Relaxed structures: In0.1875Al0.6875Ga0.125P/AlAs0.3125P0.6875 on Al0.9375Ga0.0625P(001)

Each layer is strained to the substrate's lattice, and an alloy is one quasirandom cell.

Bulk In0.1875Al0.6875Ga0.125P, strained in its (001) plane (11 Al, 2 Ga, 3 In and 16 P atoms), relaxed in r2SCAN+rVV10:
32
Lattice="7.7244 0 0 0 7.7244 0 0 0 11.2166" pbc="T T T"
Al 3.893 3.894 0.699
Al 7.696 3.897 0.696
Al 3.894 7.693 0.702
In 7.69 7.69 0.7
P 1.93 3.963 2.015
P 5.796 3.876 2.127
P 2.027 7.627 2.104
P 5.693 7.721 2.216
Al 5.78 1.95 3.54
In 1.944 1.952 3.529
Al 1.944 5.775 3.525
Al 5.78 5.781 3.53
P 3.871 5.779 4.907
P 7.713 5.79 4.886
P 3.958 1.938 5.02
P 7.632 1.932 4.996
Al 3.891 3.892 6.311
Al 7.691 3.893 6.311
Al 3.892 7.688 6.311
Ga 7.694 7.691 6.311
P 1.938 3.955 7.603
P 1.932 7.632 7.627
P 5.78 3.871 7.712
P 5.79 7.714 7.732
In 1.952 1.943 9.091
Al 5.775 1.944 9.094
Ga 1.949 5.778 9.077
Al 5.78 5.78 9.086
P 7.719 5.697 10.402
P 7.627 2.029 10.514
P 3.876 5.795 10.488
P 3.962 1.929 10.603

Bulk AlAs0.3125P0.6875, strained in its (001) plane (16 Al, 5 As and 11 P atoms), relaxed in r2SCAN+rVV10:
32
Lattice="7.7244 0 0 0 7.7244 0 0 0 11.1684" pbc="T T T"
Al 3.91 0 0.649
Al 7.677 0.006 0.657
Al 3.865 3.862 0.677
Al 7.722 3.856 0.685
As 1.937 0.009 2.057
P 5.787 0.009 2.059
P 1.937 3.853 2.055
P 5.787 3.853 2.057
Al 5.753 1.927 3.444
Al 5.791 5.797 3.407
Al 1.972 1.972 3.489
Al 1.933 5.751 3.451
P 3.877 1.928 4.886
As 7.71 1.928 4.885
As 3.877 5.796 4.887
As 7.709 5.797 4.886
Al 3.864 0.041 6.32
Al 3.91 3.821 6.292
Al 7.677 3.86 6.329
Al 7.723 0.002 6.358
P 1.94 0.006 7.715
P 5.785 0.006 7.715
As 1.94 3.857 7.716
P 5.784 3.856 7.717
Al 1.931 1.891 9.132
Al 5.793 1.935 9.087
Al 1.937 5.834 9.124
Al 5.787 5.79 9.079
P 3.877 1.933 10.47
P 7.71 1.933 10.47
P 3.877 5.791 10.47
P 7.709 5.791 10.47

A superlattice of the two layers (41 Al, 9 As, 2 Ga, 5 In and 39 P atoms), relaxed in r2SCAN:
96
Lattice="7.7244 0 0 0 7.7244 0 0 0 33.5801" pbc="T T T"
Al 3.883 0.03 0.699
Al 3.889 3.838 0.716
In 7.704 7.711 0.72
Al 7.696 3.874 0.751
P 1.938 3.954 2.044
P 5.785 3.845 2.147
P 2.037 7.634 2.123
P 5.688 0.02 2.209
Al 1.954 5.778 3.535
Al 5.77 5.785 3.511
In 1.944 1.95 3.558
Al 5.778 1.941 3.57
P 3.879 5.78 4.91
P 7.707 5.79 4.873
P 3.958 1.936 5.041
P 7.631 1.931 5.014
Al 3.894 3.895 6.317
Al 7.689 3.899 6.31
Al 3.893 7.684 6.318
Ga 7.692 7.684 6.31
P 1.937 3.958 7.6
P 1.931 7.628 7.622
P 5.782 3.873 7.713
P 5.791 7.712 7.732
In 1.951 1.941 9.083
Al 5.777 1.943 9.089
Ga 1.948 5.78 9.072
Al 5.782 5.781 9.081
P 7.719 5.701 10.392
P 7.626 2.025 10.508
P 3.876 5.798 10.475
P 3.963 1.925 10.593
Al 3.891 3.897 11.891
Al 7.696 3.9 11.892
Al 3.897 7.688 11.91
In 7.687 7.688 11.913
P 1.93 3.967 13.203
P 5.793 3.889 13.309
P 2.03 7.622 13.308
P 5.69 7.71 13.43
In 1.948 1.96 14.713
Al 5.775 1.969 14.708
Al 1.944 5.767 14.721
Al 5.779 5.765 14.746
P 0.002 5.776 16.096
P 3.859 5.758 16.116
P 7.621 1.948 16.155
P 3.967 1.963 16.192
Al 3.878 3.878 17.541
Al 7.707 3.869 17.516
Al 3.912 7.707 17.456
Al 7.672 7.717 17.46
As 1.935 0.011 18.857
P 1.928 3.852 18.878
P 5.795 3.871 18.91
P 5.788 7.715 18.872
Al 5.794 5.806 20.247
Al 5.755 1.918 20.251
Al 1.97 1.968 20.298
Al 1.93 5.757 20.259
P 3.878 1.926 21.69
As 7.71 1.923 21.689
As 3.868 5.799 21.702
As 7.718 5.8 21.704
Al 3.862 0.042 23.125
Al 3.908 3.819 23.094
Al 7.678 3.857 23.131
Al 0.001 0.005 23.162
P 1.938 0.007 24.512
P 5.787 0.006 24.509
As 1.939 3.856 24.515
P 5.785 3.856 24.515
Al 1.927 1.888 25.924
Al 5.797 1.931 25.879
Al 1.933 5.837 25.917
Al 5.791 5.793 25.872
P 3.876 1.922 27.247
P 7.71 1.929 27.265
P 3.877 5.802 27.252
P 7.71 5.796 27.269
Al 3.908 0.003 28.612
Al 7.678 0.009 28.631
Al 0 3.854 28.64
Al 3.862 3.859 28.594
As 1.941 0.011 30.029
P 5.782 0.019 30.03
P 5.766 3.844 29.974
P 1.959 3.851 29.984
Al 5.768 5.773 31.325
Al 1.997 1.99 31.436
Al 5.732 1.954 31.4
Al 1.959 5.734 31.394
As 7.698 5.679 32.747
As 7.716 2.041 32.778
P 3.874 1.943 32.877
As 3.894 5.788 32.85
